Relaxed point defects in GaK3Sb2 (Ibam)

Each is one defect in a periodic cell, named by the atoms that it adds and removes. Nearby atoms may have rearranged, and its site needn't be the most stable one. Unless it was free, the lattice is the bulk crystal's, which may come from another functional.

One Sb vacancy (Ga8K24Sb15, charge -1), relaxed in r2SCAN+rVV10:
47
Lattice="8.5169 0 -7.2293 8.5169 0 7.2293 0 -14.4769 0" pbc="T T T"
Ga 8.695 -14.276 -5.483
K 8.51 -7.233 -5.417
K 6.827 -2.442 -3.699
K 5.886 -9.793 -3.608
Sb 11.196 -8.615 -3.631
Sb 5.844 -5.912 -3.622
K 11.153 -4.717 -3.605
Sb 6.854 -13.112 -3.509
Sb 10.106 -1.41 -3.539
K 10.103 -11.98 -3.384
K 4.081 -14.412 -1.783
K 8.516 -7.265 -1.824
Ga 12.805 -7.272 -1.811
Ga 4.266 -7.246 -1.816
Ga 8.471 -0.032 -1.818
K 12.814 -0.021 -1.789
K 15.609 -12.062 -0.064
Sb 10.082 -13.168 -0.001
K 6.915 -11.961 0.007
K 2.611 -9.778 -0.005
K 11.175 -9.794 -0.008
Sb 14.396 -8.658 -0.009
Sb 5.826 -8.608 -0.015
Sb 11.202 -5.955 -0.015
Sb 2.682 -5.918 -0.002
K 5.895 -4.694 0.003
K 14.361 -4.621 0.014
K 1.558 -2.574 -0.03
K 10.118 -2.537 -0.009
Sb 6.865 -1.315 0.023
Sb 15.512 -1.279 0.015
K 4.096 -14.421 1.792
K 12.821 -14.447 1.777
Ga 4.266 -7.257 1.803
K 8.512 -7.278 1.802
Ga 12.806 -7.282 1.792
Ga 8.492 -0.031 1.855
K 10.093 -11.967 3.386
Sb 6.843 -13.093 3.5
Sb 10.176 -1.468 3.483
K 5.894 -9.787 3.596
Sb 11.188 -8.605 3.624
Sb 5.843 -5.908 3.6
K 11.151 -4.749 3.574
K 6.893 -2.443 3.728
K 8.505 -7.203 5.407
Ga 8.779 -14.272 5.48

One interstitial Sb atom (Ga8K24Sb17, charge +1), relaxed in r2SCAN+rVV10:
49
Lattice="8.5169 0 -7.2293 8.5169 0 7.2293 0 -14.4769 0" pbc="T T T"
K 8.56 -7.181 -5.553
Ga 8.356 -14.446 -5.455
K 10.272 -12.046 -3.83
K 5.871 -9.666 -3.695
Sb 11.204 -8.559 -3.703
Sb 5.906 -5.901 -3.682
K 6.569 -2.406 -3.746
Sb 9.856 -1.431 -3.654
Sb 6.886 -13.024 -3.608
K 10.616 -4.917 -3.365
K 12.762 -14.431 -2.204
Ga 8.456 -14.424 -1.878
Ga 12.709 -7.168 -1.853
K 8.5 -7.586 -1.838
Ga 4.269 -7.152 -1.838
K 4.335 -14.384 -1.515
K 6.259 -4.868 -0.289
Sb 10.165 -13.078 -0.187
K 6.977 -11.745 -0.153
Sb 14.339 -8.478 -0.084
Sb 2.765 -5.659 -0.065
K 14.312 -4.644 -0.063
K 1.369 -2.449 -0.096
K 10.398 -2.399 -0.064
Sb 15.266 -1.225 -0.118
Sb 1.482 -13.145 0.009
K 15.34 -11.861 -0.046
K 2.642 -9.754 0.012
K 11.151 -9.715 -0.017
Sb 5.786 -8.481 0.019
Sb 11.097 -5.894 -0.004
Sb 7.091 -1.365 0.136
K 12.775 -14.234 1.736
Ga 8.896 -14.347 1.784
Sb 5.362 -14.209 1.789
Ga 12.758 -7.189 1.765
Ga 4.215 -7.079 1.775
K 8.434 -7.128 1.862
K 4.118 -2.928 1.893
Sb 7.22 -12.886 3.508
K 5.896 -9.625 3.516
Sb 11.169 -8.462 3.618
Sb 5.685 -5.668 3.604
K 11.216 -4.631 3.574
K 7.107 -2.435 3.675
Sb 10.267 -1.216 3.656
K 10.453 -11.888 3.764
Ga 8.503 -14.399 5.421
K 8.498 -7.007 5.381

One interstitial Sb atom (Ga8K24Sb17, charge -1), loosely relaxed in r2SCAN+rVV10:
49
Lattice="8.5169 0 -7.2293 8.5169 0 7.2293 0 -14.4769 0" pbc="T T T"
K 8.694 -7.423 -5.537
Ga 8.382 -0.022 -5.476
K 9.879 -11.714 -3.937
K 6.107 -9.773 -3.904
Sb 6 -5.856 -3.688
K 11.258 -4.728 -3.715
Sb 10.041 -1.39 -3.736
Sb 6.832 -13.237 -3.628
Sb 11.375 -8.549 -3.638
K 6.84 -2.514 -3.58
Ga 4.494 -7.214 -1.853
K 8.683 -7.082 -1.91
K 12.676 -0.267 -1.933
Ga 8.543 -0.001 -1.874
K 4.133 -14.369 -1.816
Ga 12.838 -7.17 -1.832
Sb 10.19 -13.199 -0.022
Sb 1.383 -13.06 -0.048
K 6.993 -11.922 -0.028
Sb 16.871 -10.483 -0.034
K 3.099 -9.756 -0.034
K 11.034 -9.669 -0.037
Sb 14.261 -8.575 -0.027
Sb 6.152 -8.482 -0.031
Sb 2.896 -5.872 -0.023
Sb 11.274 -5.774 -0.014
K 14.581 -4.841 -0.026
K 6.075 -4.684 -0.015
K 1.56 -2.604 -0.035
K 10.04 -2.555 -0.044
Sb 15.375 -1.449 -0.034
Sb 6.908 -1.237 -0.038
K 14.371 -12.39 0.063
K 4.143 -14.345 1.73
Ga 4.492 -7.226 1.803
Ga 12.843 -7.182 1.788
Ga 8.536 -0.01 1.81
K 8.686 -7.138 1.865
K 12.662 -0.368 1.865
K 6.802 -2.507 3.526
Sb 6.836 -13.234 3.555
Sb 11.391 -8.568 3.594
Sb 6.002 -5.863 3.632
K 11.244 -4.744 3.659
Sb 10.013 -1.419 3.671
K 9.895 -11.737 3.832
K 6.081 -9.801 3.9
Ga 8.372 -0.027 5.4
K 8.704 -7.408 5.478

One interstitial Sb atom (Ga8K24Sb17, charge +2, atomic moments summing to 0.4 μB), relaxed in r2SCAN+rVV10:
49
Lattice="8.5169 0 -7.2293 8.5169 0 7.2293 0 -14.4769 0" pbc="T T T"
K 8.558 -7.182 -5.56
Ga 8.294 -14.432 -5.458
K 10.259 -11.993 -3.821
K 5.871 -9.662 -3.693
Sb 11.202 -8.553 -3.701
Sb 5.907 -5.9 -3.684
K 6.584 -2.421 -3.737
Sb 9.876 -1.391 -3.692
Sb 6.879 -13.035 -3.581
K 10.608 -4.933 -3.374
K 12.742 -14.408 -2.189
Ga 8.518 -14.387 -1.897
Ga 12.705 -7.166 -1.864
K 8.491 -7.595 -1.84
Ga 4.272 -7.148 -1.837
K 4.315 -14.391 -1.526
K 6.26 -4.882 -0.288
Sb 10.174 -13.075 -0.175
K 6.989 -11.732 -0.158
K 15.325 -11.844 -0.055
Sb 14.331 -8.468 -0.086
Sb 2.768 -5.66 -0.067
K 14.3 -4.646 -0.065
K 1.355 -2.489 -0.089
Sb 15.269 -1.207 -0.146
Sb 1.47 -13.148 0.041
K 2.622 -9.725 0.014
K 11.149 -9.705 -0.021
Sb 5.776 -8.488 0.018
Sb 11.09 -5.907 -0.009
K 10.407 -2.415 -0.046
Sb 7.1 -1.354 0.143
K 12.788 -14.238 1.739
Ga 8.902 -14.35 1.78
Sb 5.391 -14.237 1.802
Ga 12.758 -7.189 1.774
Ga 4.209 -7.077 1.773
K 8.428 -7.141 1.864
K 4.128 -2.975 1.885
Sb 7.215 -12.89 3.491
K 5.892 -9.604 3.523
Sb 11.172 -8.46 3.62
Sb 5.679 -5.674 3.604
K 11.213 -4.641 3.579
K 10.452 -11.869 3.736
K 7.128 -2.489 3.702
Sb 10.266 -1.212 3.652
Ga 8.557 -14.431 5.435
K 8.497 -6.996 5.381

One interstitial Ga atom (Ga9K24Sb16, charge +1), relaxed in r2SCAN+rVV10:
49
Lattice="8.5169 0 -7.2293 8.5169 0 7.2293 0 -14.4769 0" pbc="T T T"
K 8.501 -7.259 -5.453
Ga 8.382 -14.452 -5.436
K 11.172 -4.675 -3.654
Sb 10.117 -1.203 -3.717
Sb 6.803 -13.215 -3.562
K 9.974 -11.853 -3.635
K 5.971 -9.704 -3.553
Sb 11.186 -8.549 -3.626
Sb 5.814 -5.862 -3.648
K 6.954 -2.569 -3.578
K 12.87 -14.452 -1.92
Ga 8.525 -14.469 -1.809
Ga 4.26 -7.228 -1.832
Ga 12.784 -7.234 -1.815
K 8.516 -7.116 -1.828
K 4.154 -14.435 -1.678
K 11.071 -9.695 -0.083
Sb 15.463 -1.367 -0.064
Sb 10.233 -13.215 -0.037
Sb 1.358 -12.889 -0.024
K 7.065 -11.851 0.015
K 2.618 -9.647 -0.004
Sb 5.853 -8.555 -0.023
Sb 14.334 -8.639 0.002
Sb 2.674 -5.894 -0.023
Sb 11.226 -5.866 -0.012
K 14.479 -4.776 -0.036
K 5.869 -4.666 0.018
K 10.076 -2.569 -0.048
K 1.645 -2.542 0.027
Sb 6.928 -1.178 0.107
K 14.785 -12.116 0.353
Ga 8.653 -14.445 1.842
K 4.25 -13.961 1.807
K 8.538 -7.271 1.806
Ga 12.781 -7.259 1.79
Ga 4.263 -7.214 1.788
K 12.773 -0.534 1.814
K 10.735 -12.095 3.272
K 5.89 -9.662 3.598
Sb 11.229 -8.623 3.582
Sb 5.85 -5.899 3.604
K 11.074 -4.771 3.616
K 6.857 -2.53 3.587
Sb 7.135 -12.902 3.65
Sb 10.081 -1.366 3.704
Ga 8.505 -14.462 5.431
Ga 8.506 -11.019 5.435
K 8.521 -7.383 5.403

Sb in place of one K atom (Ga8K23Sb17, charge +2), loosely relaxed in r2SCAN+rVV10:
48
Lattice="8.5169 0 -7.2293 8.5169 0 7.2293 0 -14.4769 0" pbc="T T T"
K 8.54 -7.219 -5.428
Ga 8.317 0 -5.402
K 11.192 -4.737 -3.687
Sb 10.062 -1.329 -3.69
Sb 6.866 -13.122 -3.606
K 10.163 -11.892 -3.564
K 5.99 -9.715 -3.568
Sb 11.225 -8.55 -3.62
Sb 5.861 -5.889 -3.615
K 6.813 -2.533 -3.611
K 12.827 -14.324 -1.991
Ga 4.302 -7.24 -1.8
K 8.55 -7.206 -1.801
Ga 12.809 -7.219 -1.833
Ga 8.407 -14.319 -1.738
K 4.269 -0.125 -1.677
Sb 10.098 -13.08 -0.05
K 1.596 -2.638 -0.094
K 15.439 -11.918 -0.001
K 2.643 -9.72 0.042
K 11.167 -9.717 -0.019
Sb 5.869 -8.593 -0.008
Sb 14.396 -8.56 -0.021
Sb 2.727 -5.907 -0.006
Sb 11.244 -5.912 0.007
K 5.933 -4.7 -0.001
K 14.461 -4.734 -0.045
K 10.235 -2.531 -0.03
Sb 7.014 -1.286 0.016
Sb 15.419 -1.318 -0.04
Sb 1.638 -13.204 0.168
K 6.67 -12.016 0.218
K 12.744 -14.467 1.769
K 8.546 -7.293 1.803
Ga 4.307 -7.242 1.791
Ga 12.836 -7.247 1.815
Sb 3.473 -0.125 1.799
Ga 8.661 0.001 1.799
K 6.708 -2.46 3.406
Sb 7.113 -13.11 3.625
K 10.325 -11.966 3.626
K 5.913 -9.748 3.618
Sb 11.255 -8.586 3.617
Sb 5.878 -5.897 3.595
K 11.127 -4.787 3.586
Sb 10.13 -1.415 3.617
Ga 8.474 -0.158 5.325
K 8.56 -7.223 5.402

Sb in place of one K atom (Ga8K23Sb17, charge -2), loosely relaxed in r2SCAN+rVV10:
48
Lattice="8.5169 0 -7.2293 8.5169 0 7.2293 0 -14.4769 0" pbc="T T T"
Ga 8.32 -14.448 -5.47
K 8.463 -7.264 -5.389
K 10.267 -12.153 -3.809
K 11.372 -4.583 -3.76
Sb 9.888 -1.503 -3.801
K 5.986 -9.736 -3.579
Sb 11.148 -8.562 -3.585
Sb 5.779 -5.831 -3.631
Sb 6.866 -13.121 -3.503
K 6.646 -2.4 -3.483
K 12.822 -14.352 -2.209
Ga 8.623 -14.429 -1.814
Ga 4.267 -7.23 -1.814
Ga 12.783 -7.239 -1.801
K 8.478 -6.86 -1.793
K 4.17 -0.026 -1.163
Sb 10.254 -13.076 -0.057
K 15.106 -12 -0.071
K 11.04 -9.691 -0.05
K 1.464 -2.564 -0.079
K 10.417 -2.41 -0.107
Sb 15.29 -1.279 -0.1
Sb 1.306 -12.943 0.026
K 2.649 -9.774 0.001
Sb 5.871 -8.583 -0.04
Sb 14.321 -8.598 0.021
Sb 2.585 -6.047 -0.023
Sb 11.232 -5.844 -0.003
K 14.477 -4.71 -0.023
Sb 7.2 -1.36 -0.009
K 6.84 -12.093 0.114
K 5.524 -4.358 0.304
Ga 8.697 -14.437 1.815
Ga 4.258 -7.287 1.795
K 8.55 -7.285 1.765
Ga 12.775 -7.219 1.796
K 12.785 -14.449 1.873
Sb 3.9 -1.408 2.099
Sb 7.173 -12.936 3.536
K 5.838 -9.783 3.581
Sb 11.244 -8.593 3.585
Sb 5.924 -6.032 3.618
K 11.041 -4.737 3.608
K 6.873 -2.416 3.591
K 10.433 -12.023 3.707
Sb 10.188 -1.318 3.709
Ga 8.483 -14.358 5.405
K 8.51 -7.508 5.414

Sb in place of one K atom (Ga8K23Sb17, charge +1, atomic moments summing to 0.4 μB), loosely relaxed in r2SCAN+rVV10:
48
Lattice="8.5169 0 -7.2293 8.5169 0 7.2293 0 -14.4769 0" pbc="T T T"
K 8.54 -7.235 -5.424
Ga 8.261 -0.003 -5.41
K 11.191 -4.747 -3.675
Sb 10.017 -1.364 -3.7
Sb 6.864 -13.108 -3.586
K 10.171 -11.91 -3.598
K 5.977 -9.707 -3.575
Sb 11.232 -8.562 -3.621
Sb 5.867 -5.889 -3.618
K 6.77 -2.522 -3.593
K 12.8 -14.344 -2.042
Ga 8.473 -14.341 -1.762
Ga 4.302 -7.243 -1.799
K 8.552 -7.198 -1.808
Ga 12.813 -7.218 -1.828
K 4.254 -0.109 -1.639
K 1.604 -2.64 -0.073
Sb 15.406 -1.337 -0.059
Sb 10.129 -13.067 -0.046
K 15.376 -11.933 -0.028
K 2.66 -9.717 0.03
K 11.145 -9.697 -0.024
Sb 5.884 -8.602 -0.005
Sb 14.389 -8.581 -0.02
Sb 2.713 -5.924 0.001
Sb 11.243 -5.886 -0.002
K 5.91 -4.694 0.006
K 14.466 -4.748 -0.037
K 10.252 -2.517 -0.015
Sb 7.046 -1.287 -0.007
Sb 1.571 -13.158 0.133
K 6.692 -12.046 0.231
Ga 8.668 -14.467 1.809
K 12.762 -14.471 1.767
K 8.552 -7.273 1.804
Ga 4.317 -7.245 1.798
Ga 12.822 -7.244 1.803
Sb 3.41 -0.118 1.786
K 6.73 -2.413 3.422
K 10.358 -11.969 3.602
K 5.919 -9.757 3.622
Sb 11.251 -8.586 3.616
Sb 5.885 -5.878 3.599
K 11.13 -4.796 3.596
Sb 10.154 -1.424 3.616
Sb 7.15 -13.106 3.665
K 8.554 -7.249 5.405
Ga 8.556 -0.121 5.376

Sb in place of one K atom (Ga8K23Sb17, charge -1, atomic moments summing to 0.4 μB), relaxed in r2SCAN+rVV10:
48
Lattice="8.5169 0 -7.2293 8.5169 0 7.2293 0 -14.4769 0" pbc="T T T"
Ga 8.323 -14.451 -5.476
K 8.469 -7.272 -5.406
K 10.246 -12.078 -3.786
Sb 9.955 -1.406 -3.779
K 11.303 -4.626 -3.727
K 5.978 -9.728 -3.574
Sb 11.152 -8.568 -3.593
Sb 5.797 -5.84 -3.631
Sb 6.894 -13.137 -3.522
K 6.707 -2.423 -3.512
K 12.809 -14.378 -2.111
Ga 8.577 -14.386 -1.766
Ga 4.267 -7.218 -1.811
Ga 12.769 -7.233 -1.809
K 8.488 -6.94 -1.798
K 4.192 -0.029 -1.301
K 15.181 -11.976 -0.065
K 11.042 -9.691 -0.051
K 1.469 -2.559 -0.104
K 10.377 -2.429 -0.052
Sb 15.303 -1.295 -0.083
Sb 10.219 -13.088 -0.037
Sb 1.367 -13.009 0.039
K 2.648 -9.768 -0.007
Sb 5.867 -8.569 -0.033
Sb 14.315 -8.599 0.006
Sb 2.605 -5.991 -0.009
Sb 11.221 -5.844 -0.009
K 14.464 -4.728 -0.021
Sb 7.153 -1.354 -0.002
K 6.827 -12.053 0.135
K 5.623 -4.469 0.208
Ga 8.676 -14.457 1.821
Ga 4.251 -7.28 1.796
K 8.544 -7.253 1.777
Ga 12.773 -7.22 1.793
K 12.781 -14.439 1.867
Sb 3.936 -1.367 2.066
Sb 7.1 -13.017 3.542
K 5.852 -9.77 3.59
Sb 11.24 -8.59 3.593
Sb 5.889 -5.983 3.607
K 11.06 -4.743 3.611
K 6.902 -2.44 3.618
K 10.345 -11.995 3.688
Sb 10.178 -1.323 3.694
Ga 8.488 -14.405 5.41
K 8.505 -7.438 5.408

K in place of one Sb atom (Ga8K25Sb15, charge +2), relaxed in r2SCAN+rVV10:
48
Lattice="8.5169 0 -7.2293 8.5169 0 7.2293 0 -14.4769 0" pbc="T T T"
Ga 8.931 -14.059 -5.534
K 8.516 -6.883 -5.333
K 7.15 -2.383 -3.75
Sb 10.297 -1.246 -3.659
Sb 7.056 -13.157 -3.631
K 5.907 -9.77 -3.591
Sb 11.217 -8.441 -3.598
Sb 5.741 -5.618 -3.56
K 11.259 -4.649 -3.552
K 10.193 -11.794 -3.34
Ga 8.629 -14.463 -1.871
K 8.46 -7.268 -1.837
K 12.773 -14.356 -1.718
Ga 12.838 -7.182 -1.748
Ga 4.323 -7.1 -1.749
K 4.268 -2.764 -1.716
K 2.161 -13.107 -1.371
K 6.805 -12.037 -0.265
K 11.281 -9.69 -0.095
K 10.246 -2.465 -0.06
Sb 10.101 -13.126 0.037
Sb 5.805 -8.64 0.014
Sb 11.158 -5.93 0.026
K 14.289 -4.522 -0.005
Sb 6.989 -1.272 -0.042
K 2.49 -9.383 0.141
Sb 14.45 -8.462 0.098
Sb 2.87 -5.662 0.076
K 15.36 -11.921 0.153
K 6.368 -4.937 0.157
K 1.228 -2.633 0.216
Sb 15.299 -1.08 0.258
K 4.26 -14.267 1.69
Ga 8.508 -14.456 1.824
K 8.537 -7.484 1.842
Ga 4.355 -7.166 1.852
Ga 12.811 -7.157 1.872
K 12.604 -14.355 2.216
K 9.739 -11.378 2.867
K 6.481 -2.6 3.206
K 10.783 -4.883 3.408
Sb 6.927 -13.063 3.64
K 5.85 -9.712 3.692
Sb 11.258 -8.515 3.749
Sb 5.96 -5.945 3.679
Sb 9.873 -1.427 3.828
Ga 7.844 -0.457 5.233
K 8.608 -7.063 5.551

K in place of one Sb atom (Ga8K25Sb15, charge -1, atomic moments summing to 0.4 μB), relaxed in r2SCAN+rVV10:
48
Lattice="8.5169 0 -7.2293 8.5169 0 7.2293 0 -14.4769 0" pbc="T T T"
Ga 8.352 -14.148 -5.502
K 8.455 -7.13 -5.43
K 7.197 -2.612 -3.977
Sb 10.207 -1.206 -3.754
Sb 11.127 -8.543 -3.64
Sb 5.781 -5.786 -3.615
K 9.973 -11.917 -3.506
K 5.78 -9.801 -3.539
K 11.056 -4.663 -3.527
Sb 6.714 -13.189 -3.334
K 4.764 -1.377 -2.146
K 12.691 -14.136 -1.896
Ga 8.569 -0.039 -1.863
K 8.45 -7.269 -1.827
Ga 12.723 -7.194 -1.82
Ga 4.212 -7.141 -1.822
K 2.564 -13.38 -0.067
Sb 10.006 -13.041 -0.012
K 6.708 -12.053 -0.016
K 15.459 -11.836 0.01
K 11.1 -9.707 -0.009
K 2.47 -9.42 0.002
Sb 5.755 -8.538 -0.005
Sb 14.321 -8.533 -0.002
Sb 11.1 -5.9 -0.004
Sb 2.699 -5.685 0.001
K 6.081 -4.835 -0.004
K 14.252 -4.633 -0.001
K 1.246 -2.479 -0.013
K 10.666 -2.324 0.009
Sb 7.333 -1.61 -0.007
Sb 15.125 -1.22 0.006
K 8.451 -7.286 1.821
Ga 12.716 -7.202 1.814
Ga 4.218 -7.144 1.817
Ga 8.558 -0.032 1.847
K 12.689 -14.096 1.895
K 4.734 -1.377 2.1
Sb 6.675 -13.2 3.296
K 9.92 -11.895 3.476
K 5.775 -9.807 3.534
K 11.053 -4.658 3.526
Sb 11.124 -8.55 3.64
Sb 5.788 -5.781 3.604
Sb 10.215 -1.187 3.747
K 7.19 -2.593 3.96
K 8.458 -7.129 5.426
Ga 8.318 -14.136 5.475

Ga in place of one K atom (Ga9K23Sb16, charge +2), relaxed in r2SCAN+rVV10:
48
Lattice="8.5169 0 -7.2293 8.5169 0 7.2293 0 -14.4769 0" pbc="T T T"
K 8.581 -7.683 -5.502
Ga 8.45 -14.451 -5.428
K 10.203 -11.871 -3.806
Sb 5.943 -5.851 -3.672
Sb 10.131 -1.282 -3.7
Sb 6.982 -13.092 -3.584
K 5.792 -9.832 -3.601
K 11.009 -4.751 -3.58
K 6.888 -2.463 -3.567
Sb 11.181 -8.52 -3.527
Ga 4.341 -7.027 -1.911
Ga 8.6 -14.435 -1.819
K 12.8 -14.437 -1.844
K 8.425 -7.321 -1.754
K 4.324 0.001 -1.76
Ga 12.736 -7.251 -1.741
Ga 2.797 -9.06 -0.786
Sb 5.484 -8.757 -0.06
Sb 10.165 -13.15 0.004
Sb 1.591 -13.135 0.039
K 6.938 -11.995 0.001
K 15.423 -11.945 -0.003
K 11.123 -9.811 0.009
Sb 14.311 -8.656 -0.004
Sb 2.616 -6.095 -0.012
K 14.371 -4.694 -0.026
K 1.573 -2.636 0.009
Sb 7.055 -1.335 0.003
Sb 15.45 -1.329 -0.001
Sb 11.124 -6.029 0.14
K 5.834 -4.629 0.135
K 10.25 -2.542 0.05
K 4.368 -14.457 1.794
Ga 8.632 -14.465 1.829
K 12.809 -14.407 1.839
K 8.301 -7.471 1.802
Ga 12.906 -7.26 1.793
Ga 4.224 -7.266 1.899
K 11.104 -4.698 3.512
Sb 7.035 -13.137 3.618
Sb 11.123 -8.464 3.641
Sb 5.783 -5.874 3.638
K 6.93 -2.499 3.614
K 5.789 -9.862 3.74
Sb 10.17 -1.327 3.677
K 10.208 -11.863 3.839
K 8.405 -7.26 5.445
Ga 8.57 -0.016 5.455

Ga in place of one K atom (Ga9K23Sb16, charge +1, atomic moments summing to 0.5 μB), relaxed in r2SCAN+rVV10:
48
Lattice="8.5169 0 -7.2293 8.5169 0 7.2293 0 -14.4769 0" pbc="T T T"
K 8.613 -7.666 -5.537
Ga 8.481 -0.007 -5.421
K 10.203 -11.889 -3.804
Sb 5.928 -5.871 -3.681
Sb 10.133 -1.32 -3.665
Sb 6.986 -13.101 -3.599
K 5.799 -9.808 -3.614
K 11.022 -4.768 -3.582
K 6.888 -2.48 -3.573
Sb 11.169 -8.553 -3.53
Ga 4.36 -7.06 -1.888
K 4.321 -14.475 -1.779
Ga 8.596 -14.443 -1.819
K 12.8 -14.447 -1.823
K 8.421 -7.312 -1.769
Ga 12.73 -7.243 -1.763
Ga 2.78 -9.057 -0.676
Sb 1.593 -13.188 0.028
Sb 10.151 -13.137 0.004
K 6.926 -11.988 0.003
K 15.445 -11.938 -0.001
K 11.106 -9.793 0.012
Sb 5.552 -8.723 -0.031
Sb 14.289 -8.634 0
Sb 2.673 -5.992 -0.015
K 14.376 -4.734 -0.007
K 1.588 -2.605 0.009
K 10.226 -2.523 0.026
Sb 15.449 -1.357 0.007
Sb 7.027 -1.318 0.01
Sb 11.12 -5.977 0.072
K 5.876 -4.648 0.128
K 4.34 -14.458 1.809
Ga 8.61 -14.449 1.834
K 12.801 -14.409 1.83
K 8.354 -7.434 1.8
Ga 12.81 -7.252 1.797
Ga 4.201 -7.275 1.887
K 11.116 -4.721 3.531
Sb 7.008 -13.124 3.63
Sb 11.14 -8.494 3.641
Sb 5.795 -5.885 3.618
K 6.921 -2.512 3.614
K 5.793 -9.836 3.711
Sb 10.156 -1.334 3.66
K 10.199 -11.859 3.857
Ga 8.539 -0.03 5.444
K 8.437 -7.266 5.452

One K vacancy (Ga16K47Sb32, charge -1), relaxed in r2SCAN+rVV10:
95
Lattice="8.5169 0 -14.4586 -8.5169 0 -14.4586 8.5169 14.4769 0" pbc="T T T"
Ga -0.078 -0.001 -27.108
Ga 4.26 7.203 -27.114
K 1.744 2.384 -25.439
Sb 2.679 5.866 -25.303
Sb 5.83 8.551 -25.305
K 6.786 11.967 -25.303
Ga 4.258 7.211 -23.497
Ga 8.484 14.453 -23.527
Sb 1.575 1.32 -21.74
K -1.626 2.514 -21.712
K 2.619 4.691 -21.709
Sb 5.838 5.888 -21.683
Sb 2.679 8.567 -21.696
K 5.89 9.762 -21.691
K 10.162 11.99 -21.718
Sb 6.924 13.143 -21.663
K 4.26 0.003 -19.956
Ga 0.002 0.012 -19.88
K 0.002 7.236 -19.882
Ga 4.256 7.237 -19.885
K 8.519 7.235 -19.883
K -4.257 0.003 -19.809
Sb 6.922 1.339 -18.099
K 1.631 2.514 -18.052
K -2.617 4.691 -18.055
K 5.889 4.714 -18.071
Sb 2.681 5.91 -18.066
Sb 5.835 8.586 -18.083
K 2.621 9.786 -18.059
K 11.147 9.763 -18.073
Sb 10.117 13.139 -18.102
Sb -1.577 1.321 -18.026
K 6.874 11.989 -18.049
Sb 1.578 13.155 -18.028
K 4.259 -0.001 -16.304
K 0.001 7.241 -16.258
K 8.519 7.242 -16.271
Ga 4.258 7.263 -16.263
Ga 8.55 14.453 -16.245
K 4.262 14.475 -15.953
Sb 1.608 1.378 -14.477
K 6.793 2.513 -14.463
K 11.125 4.7 -14.464
K 2.613 4.75 -14.451
Sb -2.673 5.864 -14.46
Sb 5.833 5.923 -14.459
Sb 2.678 8.612 -14.461
Sb 11.203 8.554 -14.458
K 5.913 9.777 -14.463
K 10.247 11.966 -14.464
Sb 15.429 13.101 -14.474
Sb -7.032 1.369 -14.433
K -2.609 9.727 -14.449
Sb 7.037 13.106 -14.432
K -1.743 2.385 -14.324
K 1.743 12.09 -14.326
Ga 0.082 0.002 -12.652
K 4.261 0.005 -12.653
K 0.002 7.235 -12.659
Ga 4.261 7.274 -12.655
K 8.519 7.235 -12.647
K 6.78 12.092 -10.98
Sb -1.483 1.372 -10.874
K 5.907 4.749 -10.854
K 11.13 9.729 -10.857
Sb 1.486 13.103 -10.873
Sb 6.907 1.379 -10.833
K 1.732 2.513 -10.843
K -2.604 4.699 -10.841
Sb 2.69 5.926 -10.845
Sb 5.842 8.611 -10.845
K 2.608 9.778 -10.844
Sb 10.131 13.1 -10.834
K 4.26 14.475 -9.36
Ga 0.036 0.024 -9.068
K 4.261 0.001 -9.005
K 0.002 7.242 -9.032
K 8.519 7.241 -9.045
Ga 4.262 7.266 -9.038
K -1.641 2.489 -7.26
K 10.147 11.964 -7.253
Sb 6.947 13.158 -7.278
Sb 1.597 1.336 -7.207
K 2.63 4.716 -7.234
Sb 5.841 5.909 -7.24
Sb 2.682 8.59 -7.223
K 5.9 9.787 -7.247
Ga 4.264 7.239 -5.426
Ga 8.519 14.47 -5.421
K 1.646 2.488 -3.588
Sb 2.686 5.89 -3.621
Sb 5.838 8.567 -3.608
K 6.89 11.963 -3.596
Ga -0.03 0.023 -1.786
Ga 4.264 7.215 -1.803
